Relaxed surfaces of SrRuSi2 (Cmcm)

Miller indices refer to the conventional cell with roughly a = 4.4 Å, b = 17.2 Å, c = 4.2 Å. A slab's termination, or an adsorbate's site, needn't be the most stable one. Unless it was free, the lattice is the bulk crystal's, which may come from another functional.

A (010) slab (8 Ru, 16 Si and 8 Sr atoms), relaxed in r2SCAN with the first 16 atoms held:
32
Lattice="6.019 0 0 0.3202 6.0105 0 0 0 32.7006" pbc="T T F"
Si 2.297 0.751 12.773
Si 5.467 3.757 12.773
Ru 0.872 2.254 13.846
Ru 3.882 2.254 13.827
Ru 1.033 5.259 13.827
Ru 4.042 5.259 13.846
Si 5.307 0.751 14.9
Si 2.457 3.757 14.9
Sr 2.297 0.751 16.35
Sr 5.467 3.757 16.35
Si 5.307 0.751 17.521
Si 2.457 3.757 17.521
Si 3.882 2.254 18.802
Si 1.033 5.259 18.802
Sr 0.872 2.254 19.972
Sr 4.042 5.259 19.972
Sr 3.882 2.254 7.814
Si 0.872 2.254 8.908
Si 4.042 5.259 8.908
Si 2.284 0.739 10.196
Si 5.48 3.769 10.196
Sr 5.307 0.751 11.332
Sr 2.457 3.757 11.332
Si 3.882 2.254 21.411
Si 1.033 5.259 21.388
Ru 2.291 0.746 22.423
Ru 5.473 3.762 22.423
Ru 5.318 0.74 22.493
Ru 2.446 3.768 22.493
Si 0.872 2.254 23.458
Si 4.042 5.259 23.458
Sr 3.882 2.254 24.797

A (010) slab (4 Ru, 8 Si and 4 Sr atoms), relaxed in r2SCAN with the first 7 atoms held:
16
Lattice="4.1414 0 0 0 4.3678 0 0 0 31.2501" pbc="T T F"
Si 1.035 2.184 12.773
Ru 1.035 0 13.827
Ru 3.106 2.184 13.846
Si 3.106 0 14.9
Sr 1.035 2.184 16.35
Si 3.106 0 17.521
Si 1.035 0 18.802
Sr 1.035 0 7.858
Si 3.106 2.184 8.821
Si 1.035 2.184 10.152
Sr 3.106 0 11.318
Sr 3.106 2.184 20.005
Si 1.035 0 21.47
Ru 3.106 0 22.55
Ru 1.035 2.184 22.47
Si 3.106 2.184 23.433

A (150) slab (8 Ru, 16 Si and 8 Sr atoms), relaxed in r2SCAN:
32
Lattice="4.1414 0 0 0 13.9308 0 0 0 24.9078" pbc="T T F"
Si 1.035 5.416 7.855
Ru 3.106 11.285 7.94
Sr 3.106 7.946 8.104
Sr 1.035 2.126 8.4
Si 3.106 13.529 8.428
Si 1.035 10.549 8.724
Si 3.106 4.594 8.811
Ru 1.035 12.908 9.266
Ru 3.106 0.741 10.503
Si 1.035 8.854 10.487
Si 3.106 3.095 10.924
Sr 1.035 5.666 11.121
Sr 3.106 11.369 11.091
Si 1.035 0.064 11.377
Si 3.106 8.094 11.481
Ru 1.035 2.447 11.805
Ru 3.106 4.164 13.103
Si 1.035 12.449 13.427
Si 3.106 6.547 13.531
Sr 3.106 0.945 13.786
Sr 1.035 9.173 13.816
Si 1.035 3.517 13.984
Ru 1.035 5.871 14.405
Si 3.106 11.689 14.421
Ru 3.106 7.634 15.642
Si 1.035 2.018 16.097
Si 3.106 9.993 16.184
Sr 3.106 4.486 16.508
Si 1.035 7.013 16.48
Sr 1.035 12.597 16.804
Ru 1.035 9.258 16.968
Si 3.106 1.196 17.053

A (061) slab (10 Ru, 20 Si and 10 Sr atoms), relaxed in r2SCAN:
40
Lattice="4.3678 0 0 2.1839 15.1389 0 0 0 26.0329" pbc="T T F"
Ru 4.368 6.652 7.792
Sr 2.184 1.692 7.905
Si 4.368 4.396 8.032
Si 2.184 14.441 8.31
Sr 4.368 9.769 8.402
Si 2.184 12.111 8.479
Si 2.184 7.26 8.577
Ru 2.184 4.91 8.828
Ru 4.368 3.14 9.984
Si 4.368 0.796 10.325
Sr 4.368 13.46 10.423
Si 2.184 11.106 10.649
Si 2.184 3.762 10.843
Si 2.184 8.723 10.75
Sr 4.368 6.313 10.856
Ru 2.184 1.45 11.17
Ru 2.184 14.911 12.431
Sr 4.368 10.075 12.831
Si 2.184 12.58 12.777
Si 2.184 7.709 12.964
Si 2.184 5.264 13.069
Sr 4.368 2.898 13.202
Si 2.184 0.394 13.256
Ru 4.368 13.201 13.601
Ru 2.184 11.524 14.862
Sr 4.368 6.66 15.177
Si 2.184 9.212 15.19
Si 2.184 4.251 15.282
Si 2.184 1.868 15.384
Sr 2.184 14.653 15.61
Si 4.368 12.177 15.708
Ru 4.368 9.834 16.049
Ru 2.184 8.063 17.205
Si 2.184 5.713 17.455
Si 2.184 0.863 17.554
Sr 4.368 3.204 17.631
Si 4.368 13.672 17.723
Si 4.368 8.578 18.001
Sr 2.184 11.282 18.128
Ru 4.368 6.322 18.241

A (010) slab (12 Ru, 24 Si and 12 Sr atoms), relaxed in r2SCAN:
48
Lattice="6.019 0 0 -2.5293 9.0158 0 0 0 33.9814" pbc="T T F"
Si 5.307 0.753 7.996
Si 4.023 2.275 9.094
Si -1.957 8.245 9.094
Sr 1.046 2.345 10.05
Sr 4.041 5.26 10.046
Sr 1.02 8.175 10.049
Si 3.924 2.221 11.623
Si -1.858 8.297 11.622
Si 1.033 5.259 11.691
Ru 2.298 0.751 12.67
Ru 2.476 3.743 12.698
Ru -0.541 3.751 12.668
Ru -0.41 6.776 12.698
Ru 2.607 6.767 12.666
Ru 5.308 0.751 12.758
Si 4.041 5.259 13.732
Si 0.884 2.254 13.76
Si 1.183 8.263 13.761
Sr 1.03 5.258 15.149
Sr 3.891 2.257 15.157
Sr -1.823 8.263 15.158
Si 0.884 2.256 16.369
Si 4.037 5.256 16.36
Si 1.186 8.266 16.361
Si 2.304 0.75 17.621
Si -0.547 3.76 17.622
Si 2.606 6.76 17.613
Sr 5.313 0.753 18.824
Sr 2.46 3.758 18.832
Sr -0.401 6.759 18.825
Si 2.307 0.753 20.221
Si -0.552 3.756 20.249
Si 2.606 6.761 20.221
Ru -1.818 8.265 21.224
Ru 0.883 2.249 21.315
Ru 3.9 2.24 21.283
Ru 1.014 5.273 21.283
Ru 4.031 5.265 21.314
Ru 1.192 8.265 21.312
Si 2.457 3.756 22.29
Si 5.347 0.719 22.36
Si -0.434 6.795 22.358
Sr 2.47 0.84 23.933
Sr -0.551 3.756 23.935
Sr 2.444 6.671 23.932
Si 5.447 0.771 24.887
Si -0.533 6.741 24.887
Si -1.817 8.263 25.986
